Relaxed structures from a DFT study of these cases:
- MoO2Cl2 adsorbed on a full inhibitor layer of 3-hexyne (bound by hexyne → C6H9* + ½ H2; 3.4 per nm²) on bare W(110)
- the reaction MoO2Cl2 → MoOCl2* + O* at a full inhibitor layer of 3-hexyne (bound by hexyne → C6H9* + ½ H2; 3.4 per nm²) on bare W(110)
- the reaction MoO2Cl2 → MoO2Cl* + Cl* at a full inhibitor layer of 3-hexyne (bound by hexyne → C6H9* + ½ H2; 3.4 per nm²) on bare W(110)
- MoO2Cl2 adsorbed on a full inhibitor layer of 3-hexyne (bound by hexyne → C6H9* + ½ H2; 3.4 per nm²), less one molecule per cell, on bare W(110)
- the reaction MoO2Cl2 → MoO2Cl* + Cl* at a full inhibitor layer of 3-hexyne (bound by hexyne → C6H9* + ½ H2; 3.4 per nm²), less one molecule per cell, on bare W(110)

They can include metastable forms and reference structures, such as a clean host or a free molecule. Learned potentials proposed many of the starting structures, and made any amorphous part.

A slab (C30Cl2H45MoO2W84), relaxed in r2SCAN+rVV10 with the first 42 atoms held:
164
Lattice="12.9382 0 0 -5.9863 11.47 0 0 0 27.5" pbc="T T F"
W 3.862 0.273 6
W 11.586 0.819 6
W 6.373 1.365 6
W 1.159 1.912 6
W 8.883 2.458 6
W 3.669 3.004 6
W -1.545 3.55 6
W 6.179 4.096 6
W 0.965 4.643 6
W 8.69 5.189 6
W 3.476 5.735 6
W -1.738 6.281 6
W 5.986 6.827 6
W 0.772 7.374 6
W 8.497 7.92 6
W 3.283 8.466 6
W -1.931 9.012 6
W 5.793 9.558 6
W 0.579 10.104 6
W -4.635 10.651 6
W 3.09 11.197 6
W 0 0 8.235
W 7.724 0.546 8.235
W 2.51 1.092 8.235
W 10.235 1.639 8.235
W 5.021 2.185 8.235
W -0.193 2.731 8.235
W 7.531 3.277 8.235
W 2.317 3.823 8.235
W 10.042 4.37 8.235
W 4.828 4.916 8.235
W -0.386 5.462 8.235
W 7.338 6.008 8.235
W 2.124 6.554 8.235
W -3.09 7.101 8.235
W 4.635 7.647 8.235
W -0.579 8.193 8.235
W 7.145 8.739 8.235
W 1.931 9.285 8.235
W -3.283 9.832 8.235
W 4.441 10.378 8.235
W -0.772 10.924 8.235
W 8.518 7.916 10.444
W -4.637 10.645 10.435
W 3.851 0.292 10.477
W 11.562 0.8 10.495
W 6.365 1.362 10.469
W 1.156 1.917 10.485
W 8.881 2.434 10.461
W 3.671 3.026 10.453
W -1.542 3.554 10.474
W 6.174 4.084 10.483
W 0.972 4.653 10.491
W 8.688 5.172 10.464
W 3.474 5.74 10.463
W -1.735 6.294 10.451
W 5.991 6.822 10.482
W 0.777 7.374 10.47
W 3.303 8.472 10.512
W -1.925 9.026 10.485
W 5.81 9.561 10.463
W 0.578 10.099 10.478
W 3.071 11.185 10.484
W 2.52 1.098 12.618
W 10.036 4.366 12.595
W 7.359 6.001 12.647
W -3.098 7.064 12.631
W 7.125 8.734 12.618
W -3.309 9.841 12.637
W 0.06 0.036 12.699
W 7.732 0.526 12.666
W 10.2 1.677 12.662
W 4.979 2.184 12.73
W -0.205 2.735 12.678
W 7.541 3.279 12.658
W 2.333 3.826 12.676
W 4.84 4.943 12.666
W -0.419 5.447 12.665
W 2.161 6.581 12.734
W 4.658 7.656 12.688
W -0.582 8.181 12.665
W -0.768 10.972 12.739
W 1.884 9.274 12.759
W 4.463 10.385 12.766
C -1.602 9.543 14.1
C 6.228 10.151 14.148
C 5.831 3.538 14.166
C 0.593 4.002 14.207
C 6.633 4.71 14.229
C 1.225 5.273 14.155
C -2.38 8.363 14.171
C 2.837 10.58 14.226
C 9.394 0.416 14.251
C 5.552 8.905 14.257
C -0.911 10.487 14.937
C 6.833 11.203 14.93
C 5.134 2.549 14.957
C 1.778 6.32 14.977
H 2.954 8.665 15.095
C 2.327 9.547 15.075
H 3.347 3.695 15.242
H 1.052 7.089 15.228
H 0.057 10.105 15.201
H 10.497 1.908 15.342
H -0.252 2.362 15.303
H -3.234 6.74 15.278
H -4.167 10.339 15.272
H 12.106 0.404 15.399
H 5.776 1.807 15.421
H 7.528 6.273 15.394
C 9.742 1.132 15.549
H 8.073 2.499 15.516
C 0.201 3.341 15.518
C 7.252 5.219 15.531
C -2.789 7.725 15.49
H 8.211 4.699 15.64
H 4.672 7.457 15.568
C 5.416 8.254 15.625
H 3.544 0.312 15.68
C 3.933 2.946 15.779
H -1.599 4.514 15.758
H 3.673 5.63 15.762
H 6.365 7.743 15.808
C -4.904 10.956 15.792
H -3.591 8.324 15.936
H 3.277 2.102 15.982
H -0.823 6.999 15.974
H 1.563 0.43 16.05
H 1.117 3.121 16.078
C 2.729 6.044 16.112
C -1.627 11.177 16.056
H 10.215 0.428 16.241
C 8.553 1.81 16.216
C -0.747 4.179 16.362
C 1.687 9.759 16.431
H 7.804 1.087 16.535
C -1.632 7.547 16.459
H 1.156 10.701 16.536
H 5.021 0.356 16.631
H 4.336 9.884 16.561
H 5.462 5.522 16.737
H 2.939 6.966 16.659
H 0.995 8.951 16.681
H -5.148 10.46 16.742
H 4.204 3.375 16.751
H -0.236 5.058 16.751
C 6.442 5.051 16.807
H 2.307 5.333 16.834
H -1.242 8.509 16.788
C 5.122 9.175 16.802
H -2.06 10.462 16.767
H 6.295 3.994 17.03
H 8.879 2.375 17.092
H 6.002 9.745 17.094
H -1.123 3.603 17.208
H 2.465 9.748 17.202
H -1.944 6.981 17.339
H 6.975 5.503 17.646
H 4.801 8.59 17.668
O 2.624 0.952 18.45
Cl 12.306 1.082 18.516
O 1.559 3.5 18.586
Mo 1.406 1.905 19.127
Cl 1.519 1.828 21.388

A slab (C30Cl2H45MoO2W84), relaxed in r2SCAN+rVV10 with the first 42 atoms held:
164
Lattice="12.9382 0 0 -5.9863 11.47 0 0 0 27.5" pbc="T T F"
W 3.862 0.273 6
W 11.586 0.819 6
W 6.373 1.365 6
W 1.159 1.912 6
W 8.883 2.458 6
W 3.669 3.004 6
W -1.545 3.55 6
W 6.179 4.096 6
W 0.965 4.643 6
W 8.69 5.189 6
W 3.476 5.735 6
W -1.738 6.281 6
W 5.986 6.827 6
W 0.772 7.374 6
W 8.497 7.92 6
W 3.283 8.466 6
W -1.931 9.012 6
W 5.793 9.558 6
W 0.579 10.104 6
W -4.635 10.651 6
W 3.09 11.197 6
W 0 0 8.235
W 7.724 0.546 8.235
W 2.51 1.092 8.235
W 10.235 1.639 8.235
W 5.021 2.185 8.235
W -0.193 2.731 8.235
W 7.531 3.277 8.235
W 2.317 3.823 8.235
W 10.042 4.37 8.235
W 4.828 4.916 8.235
W -0.386 5.462 8.235
W 7.338 6.008 8.235
W 2.124 6.554 8.235
W -3.09 7.101 8.235
W 4.635 7.647 8.235
W -0.579 8.193 8.235
W 7.145 8.739 8.235
W 1.931 9.285 8.235
W -3.283 9.832 8.235
W 4.441 10.378 8.235
W -0.772 10.924 8.235
W 8.518 7.916 10.448
W -4.635 10.643 10.435
W 3.85 0.292 10.476
W 11.564 0.802 10.497
W 6.365 1.362 10.471
W 1.154 1.916 10.485
W 8.882 2.437 10.463
W 3.671 3.026 10.452
W -1.542 3.554 10.476
W 6.174 4.085 10.483
W 0.971 4.652 10.491
W 8.689 5.174 10.466
W 3.473 5.738 10.461
W -1.735 6.294 10.456
W 5.991 6.823 10.482
W 0.775 7.372 10.468
W 3.304 8.471 10.51
W -1.925 9.027 10.487
W 5.812 9.561 10.462
W 0.577 10.098 10.479
W 3.073 11.189 10.482
W 2.519 1.098 12.615
W 10.036 4.371 12.601
W 7.36 6.004 12.647
W -3.097 7.071 12.64
W 7.127 8.734 12.628
W -3.303 9.841 12.646
W 0.052 0.035 12.694
W 7.731 0.537 12.664
W 10.196 1.679 12.663
W 4.983 2.187 12.727
W -0.207 2.736 12.685
W 7.542 3.283 12.664
W 2.331 3.825 12.674
W 4.839 4.942 12.662
W -0.419 5.447 12.671
W 2.159 6.584 12.731
W 4.658 7.654 12.684
W -0.583 8.181 12.666
W 1.873 9.279 12.734
W -0.763 10.978 12.744
W 4.462 10.384 12.758
C -1.587 9.551 14.106
C 9.383 0.411 14.249
C 5.834 3.541 14.164
C 0.599 4.003 14.213
C 6.615 4.727 14.234
C 1.239 5.27 14.156
C -2.368 8.37 14.184
C 6.253 10.138 14.16
C 2.859 10.558 14.216
C 5.528 8.914 14.26
C 5.148 2.539 14.947
C 6.819 11.226 14.923
C 1.797 6.319 14.976
H 2.767 8.6 14.988
C -0.87 10.474 14.952
C 2.315 9.581 15.081
H 3.362 3.679 15.248
H 0.096 10.069 15.201
H -0.237 2.341 15.275
H 1.064 7.073 15.255
H -4.149 10.425 15.261
H 12.07 0.388 15.407
H 5.799 1.804 15.407
H 10.561 1.792 15.413
H -3.314 6.844 15.367
H 8.236 2.626 15.53
C 0.22 3.313 15.514
C 7.184 5.271 15.548
H 7.296 6.359 15.455
H 5.098 7.219 15.476
C -2.753 7.775 15.53
C 9.738 1.079 15.571
H 8.207 4.886 15.624
C 5.247 8.295 15.616
H 3.706 5.618 15.71
C -4.861 11.105 15.735
H 3.573 0.244 15.784
H 1.601 0.615 15.823
C 3.938 2.909 15.764
H -1.585 4.461 15.831
H 3.275 2.061 15.917
H -0.854 6.842 15.891
H -3.45 8.462 16.023
H 4.293 8.681 15.979
H 1.141 3.067 16.054
C 2.772 6.032 16.087
C -1.554 11.143 16.108
C 8.589 1.847 16.21
H 10.128 0.326 16.263
H 7.307 8.362 16.327
H 7.743 1.2 16.438
C -0.72 4.109 16.404
C -1.553 7.494 16.417
C 1.801 9.833 16.475
H 5.104 0.349 16.641
H 3.006 6.946 16.637
H 1.256 10.767 16.589
H -1.031 8.415 16.673
C 6.294 8.543 16.693
H 4.199 3.296 16.758
C 6.437 4.936 16.831
H -0.215 4.977 16.827
H 2.363 5.315 16.811
H 5.419 5.324 16.829
H 1.158 9.019 16.819
H -1.909 10.405 16.841
H -5.039 10.741 16.755
H 6.388 3.856 16.978
H 6.244 9.572 17.047
H 8.923 2.317 17.139
H -1.082 3.487 17.225
H 2.654 9.879 17.166
H -1.854 6.996 17.341
H 6.114 7.887 17.547
H 6.962 5.371 17.683
O 11.968 0.95 17.916
Cl 2.014 2.063 18.644
Mo 0.109 0.966 19.224
Cl -5.298 10.312 19.779
O -0.603 1.74 20.538

A slab (C30H45W84), relaxed in r2SCAN+rVV10 with the first 42 atoms held:
159
Lattice="12.9382 0 0 -5.9863 11.47 0 0 0 25" pbc="T T F"
W 3.862 0.273 6
W 11.586 0.819 6
W 6.373 1.365 6
W 1.159 1.912 6
W 8.883 2.458 6
W 3.669 3.004 6
W -1.545 3.55 6
W 6.179 4.096 6
W 0.965 4.643 6
W 8.69 5.189 6
W 3.476 5.735 6
W -1.738 6.281 6
W 5.986 6.827 6
W 0.772 7.374 6
W 8.497 7.92 6
W 3.283 8.466 6
W -1.931 9.012 6
W 5.793 9.558 6
W 0.579 10.104 6
W -4.635 10.651 6
W 3.09 11.197 6
W 0 0 8.235
W 7.724 0.546 8.235
W 2.51 1.092 8.235
W 10.235 1.639 8.235
W 5.021 2.185 8.235
W -0.193 2.731 8.235
W 7.531 3.277 8.235
W 2.317 3.823 8.235
W 10.042 4.37 8.235
W 4.828 4.916 8.235
W -0.386 5.462 8.235
W 7.338 6.008 8.235
W 2.124 6.554 8.235
W -3.09 7.101 8.235
W 4.635 7.647 8.235
W -0.579 8.193 8.235
W 7.145 8.739 8.235
W 1.931 9.285 8.235
W -3.283 9.832 8.235
W 4.441 10.378 8.235
W -0.772 10.924 8.235
W 8.517 7.916 10.448
W -4.635 10.643 10.435
W 3.85 0.292 10.476
W 11.563 0.801 10.497
W 6.364 1.362 10.471
W 1.154 1.916 10.484
W 8.882 2.437 10.463
W 3.672 3.026 10.451
W -1.542 3.554 10.476
W 6.173 4.085 10.482
W 0.972 4.652 10.491
W 8.688 5.174 10.466
W 3.473 5.738 10.46
W -1.736 6.293 10.456
W 5.992 6.823 10.482
W 0.775 7.372 10.469
W 3.304 8.471 10.511
W -1.925 9.026 10.487
W 5.813 9.561 10.462
W 0.577 10.099 10.479
W 3.072 11.188 10.482
W 2.518 1.096 12.614
W 10.036 4.368 12.603
W 7.359 6.004 12.646
W -3.098 7.068 12.638
W 7.128 8.736 12.631
W -3.302 9.841 12.644
W 0.051 0.036 12.699
W 7.734 0.535 12.665
W 10.197 1.68 12.661
W 4.981 2.185 12.727
W -0.208 2.736 12.681
W 7.542 3.282 12.663
W 2.329 3.825 12.671
W 4.838 4.942 12.663
W -0.421 5.446 12.674
W 2.16 6.581 12.732
W 4.659 7.656 12.685
W -0.584 8.179 12.664
W 1.872 9.279 12.739
W -0.762 10.976 12.745
W 4.463 10.385 12.76
C -1.593 9.549 14.101
C 5.831 3.537 14.163
C 0.603 3.997 14.218
C 6.614 4.722 14.234
C 1.237 5.269 14.155
C -2.37 8.366 14.183
C 6.244 10.145 14.161
C 2.854 10.562 14.212
C 9.39 0.412 14.256
C 5.53 8.914 14.263
C 5.146 2.532 14.947
C -0.867 10.468 14.946
C 6.799 11.241 14.926
C 1.801 6.318 14.973
H 2.816 8.608 14.998
C 2.318 9.567 15.07
H 0.095 10.054 15.198
H -0.173 2.331 15.315
H 3.362 3.671 15.263
H 1.073 7.075 15.254
H 12.034 0.408 15.381
H 5.799 1.796 15.403
H -3.318 6.849 15.377
H -4.201 10.407 15.352
H 10.541 1.782 15.458
H 8.216 2.612 15.515
C 0.258 3.318 15.535
H 7.298 6.344 15.464
H 5.077 7.229 15.484
C -2.748 7.776 15.533
C 9.717 1.068 15.594
H 8.207 4.87 15.623
C 7.185 5.257 15.55
C 5.263 8.298 15.624
H 3.709 5.609 15.708
H 3.565 0.22 15.777
H 1.599 0.635 15.79
C 3.94 2.899 15.774
C -4.897 11.138 15.768
H 3.278 2.049 15.921
H -1.592 4.389 15.864
H -0.852 6.833 15.872
H -3.433 8.47 16.034
H 4.333 8.713 16.018
H 1.193 3.112 16.068
C 2.778 6.033 16.084
C -1.553 11.132 16.103
C 8.548 1.831 16.203
H 7.349 8.33 16.249
H 10.079 0.3 16.289
H 7.695 1.18 16.397
C -0.694 4.103 16.422
C -1.541 7.487 16.407
C 1.795 9.807 16.464
H 5.098 0.349 16.63
H 3.019 6.95 16.624
H 1.247 10.739 16.584
H -1.01 8.405 16.657
C 6.356 8.5 16.668
H 4.205 3.283 16.768
C 6.437 4.915 16.831
H -0.221 5.014 16.788
H 2.367 5.325 16.817
H 5.42 5.308 16.832
H 1.15 8.99 16.798
H -1.895 10.391 16.84
H -5.099 10.861 16.81
H 6.382 3.835 16.969
H 8.844 2.301 17.145
H 6.33 9.514 17.062
H 2.643 9.845 17.163
H -0.997 3.505 17.285
H -1.835 6.99 17.335
H 6.209 7.809 17.5
H 6.964 5.341 17.688

A slab (C30Cl2H45MoO2W84), relaxed in r2SCAN+rVV10 with the first 42 atoms held:
164
Lattice="12.9382 0 0 -5.9863 11.47 0 0 0 27.5" pbc="T T F"
W 3.862 0.273 6
W 11.586 0.819 6
W 6.373 1.365 6
W 1.159 1.912 6
W 8.883 2.458 6
W 3.669 3.004 6
W -1.545 3.55 6
W 6.179 4.096 6
W 0.965 4.643 6
W 8.69 5.189 6
W 3.476 5.735 6
W -1.738 6.281 6
W 5.986 6.827 6
W 0.772 7.374 6
W 8.497 7.92 6
W 3.283 8.466 6
W -1.931 9.012 6
W 5.793 9.558 6
W 0.579 10.104 6
W -4.635 10.651 6
W 3.09 11.197 6
W 0 0 8.235
W 7.724 0.546 8.235
W 2.51 1.092 8.235
W 10.235 1.639 8.235
W 5.021 2.185 8.235
W -0.193 2.731 8.235
W 7.531 3.277 8.235
W 2.317 3.823 8.235
W 10.042 4.37 8.235
W 4.828 4.916 8.235
W -0.386 5.462 8.235
W 7.338 6.008 8.235
W 2.124 6.554 8.235
W -3.09 7.101 8.235
W 4.635 7.647 8.235
W -0.579 8.193 8.235
W 7.145 8.739 8.235
W 1.931 9.285 8.235
W -3.283 9.832 8.235
W 4.441 10.378 8.235
W -0.772 10.924 8.235
W 3.681 3.02 10.428
W -4.638 10.654 10.419
W 3.857 0.285 10.467
W 11.558 0.812 10.498
W 6.366 1.352 10.457
W 1.162 1.918 10.462
W 8.884 2.444 10.463
W -1.513 3.556 10.485
W 6.177 4.093 10.485
W 0.983 4.649 10.48
W 8.669 5.198 10.462
W 3.483 5.742 10.452
W -1.742 6.276 10.501
W 5.992 6.826 10.487
W 0.764 7.362 10.5
W 8.512 7.916 10.453
W 3.305 8.471 10.508
W -1.918 9.024 10.482
W 5.812 9.562 10.47
W 0.572 10.091 10.476
W 3.07 11.179 10.473
W 2.497 1.112 12.592
W 7.461 3.214 12.643
W 2.312 3.815 12.627
W 9.967 4.334 12.628
W 7.138 8.756 12.61
W -3.299 9.859 12.619
W 0.05 0.065 12.665
W 7.727 0.514 12.66
W 10.138 1.621 12.684
W 4.954 2.159 12.691
W -0.219 2.759 12.734
W 4.881 4.957 12.652
W 7.407 5.956 12.748
W 2.208 6.577 12.732
W -3.041 7.162 12.674
W 4.694 7.661 12.7
W -0.587 8.201 12.75
W 1.881 9.247 12.732
W -0.354 5.485 12.8
W 4.441 10.388 12.763
W -0.817 10.956 12.751
O 11.013 3.027 13.945
O 9.18 5.818 14.019
C 5.769 3.521 14.141
C 6.21 10.215 14.119
C 1.452 5.196 14.195
C -1.589 9.54 14.25
C 2.755 10.544 14.198
C 9.376 0.354 14.306
C 0.752 3.967 14.302
C 6.585 4.668 14.302
C 5.599 8.934 14.279
C -2.649 8.604 14.36
Mo -1.972 5.15 14.799
C 5.099 2.483 14.887
C 6.754 11.319 14.891
C 2.032 6.273 14.953
H 3.019 8.643 15.032
C 2.294 9.446 15.009
H 0.14 10.361 15.04
C -0.914 10.574 14.982
H 11.977 0.515 15.284
H 5.786 1.772 15.323
H 3.338 3.623 15.307
H 1.273 6.955 15.323
H 8.45 8.587 15.341
H -4.175 10.708 15.341
H 1.147 2.271 15.461
H 4.034 5.654 15.481
H 8.109 2.467 15.601
C 0.559 3.177 15.606
C -3.48 8.254 15.608
C 9.56 0.876 15.724
H 3.195 1.922 15.72
H -0.472 2.827 15.658
C 3.879 2.77 15.715
C 7.086 5.085 15.685
H 7.202 6.171 15.705
H -3.573 7.171 15.665
H 5.213 7.344 15.674
C 5.66 8.335 15.682
H 10.386 1.583 15.786
H 8.106 4.697 15.763
C 3.152 6.107 15.937
H 6.724 8.161 15.87
C -5.048 11.112 15.85
H 7.434 0.929 16.143
H 3.531 0.006 16.218
C 8.304 1.583 16.213
Cl -0.912 6.759 16.174
H 1.228 0.582 16.323
H 3.429 7.08 16.34
H 0.663 8.864 16.348
C 1.552 9.496 16.334
C -1.408 11.191 16.254
H 9.789 0.03 16.379
H 5.157 0.598 16.535
H 1.258 10.498 16.642
H -5.313 10.423 16.66
H 4.129 2.995 16.759
Cl 10.485 4.012 16.832
H 2.858 5.495 16.794
C 5.119 9.155 16.844
H 4.049 9.314 16.769
C 6.33 4.629 16.924
H 5.592 10.135 16.897
H 6.291 3.542 16.986
C 0.922 3.796 16.952
H 5.311 5.011 16.967
C -3.186 8.737 17.024
H 1.996 3.794 17.117
H 0.547 4.812 17.056
H 2.208 9.111 17.122
H -1.285 10.473 17.068
H 8.42 1.91 17.247
H -3.346 9.8 17.16
H -2.179 8.492 17.346
H 0.461 3.197 17.739
H -3.873 8.212 17.695
H 6.865 4.991 17.805
H 5.32 8.633 17.782

A slab (C30Cl2H45MoO2W84, net moment 0.8 μB), relaxed in r2SCAN+rVV10 with the first 42 atoms held:
164
Lattice="12.9382 0 0 -5.9863 11.47 0 0 0 27.5" pbc="T T F"
W 3.862 0.273 6
W 11.586 0.819 6
W 6.373 1.365 6
W 1.159 1.912 6
W 8.883 2.458 6
W 3.669 3.004 6
W -1.545 3.55 6
W 6.179 4.096 6
W 0.965 4.643 6
W 8.69 5.189 6
W 3.476 5.735 6
W -1.738 6.281 6
W 5.986 6.827 6
W 0.772 7.374 6
W 8.497 7.92 6
W 3.283 8.466 6
W -1.931 9.012 6
W 5.793 9.558 6
W 0.579 10.104 6
W -4.635 10.651 6
W 3.09 11.197 6
W 0 0 8.235
W 7.724 0.546 8.235
W 2.51 1.092 8.235
W 10.235 1.639 8.235
W 5.021 2.185 8.235
W -0.193 2.731 8.235
W 7.531 3.277 8.235
W 2.317 3.823 8.235
W 10.042 4.37 8.235
W 4.828 4.916 8.235
W -0.386 5.462 8.235
W 7.338 6.008 8.235
W 2.124 6.554 8.235
W -3.09 7.101 8.235
W 4.635 7.647 8.235
W -0.579 8.193 8.235
W 7.145 8.739 8.235
W 1.931 9.285 8.235
W -3.283 9.832 8.235
W 4.441 10.378 8.235
W -0.772 10.924 8.235
W 3.679 3.019 10.428
W -4.639 10.654 10.42
W 3.856 0.284 10.467
W 11.557 0.812 10.499
W 6.365 1.35 10.459
W 1.16 1.919 10.465
W 8.883 2.446 10.463
W -1.516 3.555 10.486
W 6.176 4.093 10.484
W 0.981 4.65 10.484
W 8.672 5.198 10.464
W 3.483 5.742 10.452
W -1.739 6.278 10.498
W 5.993 6.826 10.486
W 0.763 7.365 10.5
W 8.512 7.916 10.452
W 3.307 8.471 10.509
W -1.919 9.023 10.484
W 5.812 9.562 10.47
W 0.572 10.09 10.476
W 3.069 11.179 10.474
W 2.497 1.11 12.596
W 7.465 3.219 12.637
W 2.312 3.811 12.627
W 9.994 4.336 12.623
W 7.139 8.754 12.611
W -3.302 9.859 12.618
W 0.05 0.066 12.665
W 7.73 0.517 12.66
W 10.14 1.625 12.681
W 4.954 2.156 12.686
W -0.226 2.766 12.742
W 4.881 4.955 12.651
W 7.407 5.952 12.747
W 2.21 6.577 12.727
W -3.042 7.149 12.669
W 4.694 7.66 12.7
W 1.881 9.252 12.735
W -0.346 5.485 12.792
W -0.584 8.196 12.75
W 4.445 10.39 12.764
W -0.813 10.952 12.755
O 10.982 3.046 13.956
O 9.171 5.783 14.017
C 5.77 3.514 14.138
C 6.212 10.217 14.119
C 1.462 5.197 14.193
C -1.606 9.539 14.24
C 2.764 10.549 14.201
C 9.379 0.362 14.308
C 0.75 3.975 14.302
C 6.583 4.662 14.301
C 5.603 8.934 14.277
C -2.651 8.588 14.355
C 5.099 2.475 14.882
Mo -1.976 5.227 14.852
C 2.065 6.266 14.948
C 6.762 11.315 14.892
H 3.017 8.646 15.04
C 2.302 9.458 15.019
C -0.911 10.56 14.978
H 0.132 10.308 15.053
H 11.99 0.514 15.29
H 5.784 1.761 15.315
H 3.339 3.615 15.302
H 1.323 6.964 15.32
H 8.454 8.54 15.347
H -4.176 10.672 15.334
H 1.085 2.264 15.464
H 4.071 5.64 15.461
H 8.133 2.493 15.593
C 0.537 3.195 15.609
C -3.469 8.228 15.61
C 9.569 0.889 15.724
H 3.186 1.911 15.694
C 3.874 2.757 15.704
H -0.509 2.889 15.666
C 7.078 5.076 15.688
H 7.186 6.162 15.715
H -3.546 7.143 15.673
H 5.226 7.343 15.674
C 5.67 8.335 15.681
H 10.402 1.588 15.782
H 8.101 4.696 15.765
C -5.036 11.101 15.845
C 3.188 6.084 15.925
H 6.735 8.164 15.864
H 7.444 0.965 16.143
H 3.537 0.004 16.21
C 8.32 1.611 16.21
Cl -0.829 6.806 16.167
C -1.404 11.183 16.249
H 1.265 0.572 16.3
H 3.463 7.051 16.343
C 1.574 9.534 16.35
H 9.791 0.044 16.383
H 0.701 8.882 16.393
H 5.166 0.587 16.529
H 1.26 10.538 16.627
H -5.307 10.43 16.668
H 4.118 2.969 16.752
H 2.898 5.457 16.772
C 5.131 9.154 16.844
H 4.06 9.305 16.774
Cl 10.476 4.094 16.879
C 6.328 4.605 16.925
H 5.598 10.137 16.892
H 6.291 3.518 16.977
C 0.929 3.801 16.952
H 5.309 4.985 16.978
C -3.176 8.718 17.023
H 2.004 3.768 17.11
H 0.585 4.827 17.061
H 2.245 9.191 17.144
H -1.285 10.466 17.065
H 8.44 1.941 17.243
H -3.342 9.781 17.154
H -2.166 8.481 17.345
H 0.457 3.214 17.742
H -3.859 8.192 17.696
H 6.866 4.959 17.808
H 5.34 8.634 17.782

A slab (C30Cl2H45MoO2W84), relaxed in r2SCAN+rVV10 with the first 42 atoms held:
164
Lattice="12.9382 0 0 -5.9863 11.47 0 0 0 27.5" pbc="T T F"
W 3.862 0.273 6
W 11.586 0.819 6
W 6.373 1.365 6
W 1.159 1.912 6
W 8.883 2.458 6
W 3.669 3.004 6
W -1.545 3.55 6
W 6.179 4.096 6
W 0.965 4.643 6
W 8.69 5.189 6
W 3.476 5.735 6
W -1.738 6.281 6
W 5.986 6.827 6
W 0.772 7.374 6
W 8.497 7.92 6
W 3.283 8.466 6
W -1.931 9.012 6
W 5.793 9.558 6
W 0.579 10.104 6
W -4.635 10.651 6
W 3.09 11.197 6
W 0 0 8.235
W 7.724 0.546 8.235
W 2.51 1.092 8.235
W 10.235 1.639 8.235
W 5.021 2.185 8.235
W -0.193 2.731 8.235
W 7.531 3.277 8.235
W 2.317 3.823 8.235
W 10.042 4.37 8.235
W 4.828 4.916 8.235
W -0.386 5.462 8.235
W 7.338 6.008 8.235
W 2.124 6.554 8.235
W -3.09 7.101 8.235
W 4.635 7.647 8.235
W -0.579 8.193 8.235
W 7.145 8.739 8.235
W 1.931 9.285 8.235
W -3.283 9.832 8.235
W 4.441 10.378 8.235
W -0.772 10.924 8.235
W 3.672 3.027 10.432
W 3.462 5.756 10.441
W 8.525 7.913 10.441
W -4.623 10.639 10.421
W 3.853 0.294 10.464
W 11.589 0.796 10.451
W 6.372 1.379 10.511
W 1.168 1.922 10.456
W 8.864 2.436 10.492
W -1.535 3.553 10.515
W 6.159 4.093 10.466
W 0.972 4.652 10.484
W 8.681 5.161 10.501
W -1.742 6.278 10.505
W 5.996 6.826 10.486
W 0.764 7.374 10.479
W 3.305 8.475 10.513
W -1.93 9.016 10.488
W 5.819 9.552 10.451
W 0.572 10.106 10.463
W 3.071 11.176 10.474
W 0.091 0.022 12.625
W 2.499 1.111 12.594
W 10.252 1.55 12.597
W 2.289 3.842 12.637
W 4.822 4.987 12.615
W 7.362 6.002 12.634
W 7.145 8.73 12.614
W -3.292 9.829 12.636
W 4.871 2.216 12.72
W -0.194 2.758 12.719
W 10.022 4.285 12.738
W -0.349 5.54 12.744
W 2.166 6.597 12.741
W -3.074 7.09 12.72
W 4.669 7.689 12.691
W -0.567 8.241 12.684
W 1.898 9.297 12.736
W -0.816 11.006 12.697
W 7.658 0.504 12.752
W 7.512 3.248 12.808
W 4.456 10.4 12.786
O 11.111 2.813 13.958
C 6.233 10.2 14.109
C 5.584 3.705 14.168
C 6.533 4.762 14.23
C 1.392 5.217 14.182
C -1.496 9.587 14.152
C 2.721 10.586 14.238
O 7.418 1.766 14.344
C 0.686 3.99 14.289
C -2.436 8.524 14.288
C 5.619 8.92 14.296
C 9.61 0.233 14.478
Cl -2.051 5.585 14.568
Mo 9.163 2.453 14.72
C 6.874 11.285 14.834
C 4.967 2.667 14.948
C -0.938 10.663 14.924
C 1.959 6.286 14.965
C 2.345 9.377 14.967
H 3.189 8.71 15.072
H 0.104 10.534 15.143
H 12.191 0.59 15.171
H 3.125 3.718 15.289
H -4.147 10.49 15.33
H 5.668 1.995 15.432
H 3.978 5.678 15.398
H 7.199 6.399 15.43
H 1.197 6.954 15.354
C 7.11 5.317 15.526
H -0.515 2.81 15.629
H 8.141 4.973 15.579
H -3.605 7.316 15.644
H 5.386 7.256 15.605
H 3.417 0.367 15.655
C 0.398 3.4 15.679
C -2.897 8.144 15.702
C 5.757 8.275 15.68
C 3.77 3.004 15.796
H 6.84 8.189 15.833
C -4.959 11.032 15.809
C 10.071 0.378 15.946
H 1.2 2.686 15.877
C 3.127 6.141 15.896
H 3.177 2.125 16.027
H 0.545 8.655 15.961
C -1.699 11.316 16.034
H 10.71 1.26 16.081
H -3.475 8.982 16.095
H 4.768 11.023 16.123
H 1.427 0.507 16.181
C 1.438 9.232 16.181
H 3.432 7.122 16.253
H -1.014 7.192 16.272
H 4.909 0.563 16.569
H 1.109 10.17 16.62
H 8.027 0.754 16.694
H -0.504 5.103 16.691
C -1.792 7.82 16.706
H -5.285 10.454 16.685
H 4.071 3.45 16.753
Cl 9.695 3.579 16.753
C 6.429 4.958 16.839
H 2.903 5.542 16.787
H -2.052 10.587 16.773
C 0.269 4.356 16.858
H 5.412 5.343 16.908
H 4.126 9.118 16.886
C 8.995 0.383 17.043
H 6.395 3.875 16.973
H 1.977 8.69 16.966
C 5.189 8.896 16.954
H 1.199 4.868 17.088
H -1.308 8.724 17.073
H 5.712 9.81 17.236
H 2.855 10.853 17.439
H -2.208 7.286 17.563
H -0.026 3.783 17.74
H 7.01 5.373 17.666
H 5.328 8.183 17.77
H 9.315 1.03 17.859
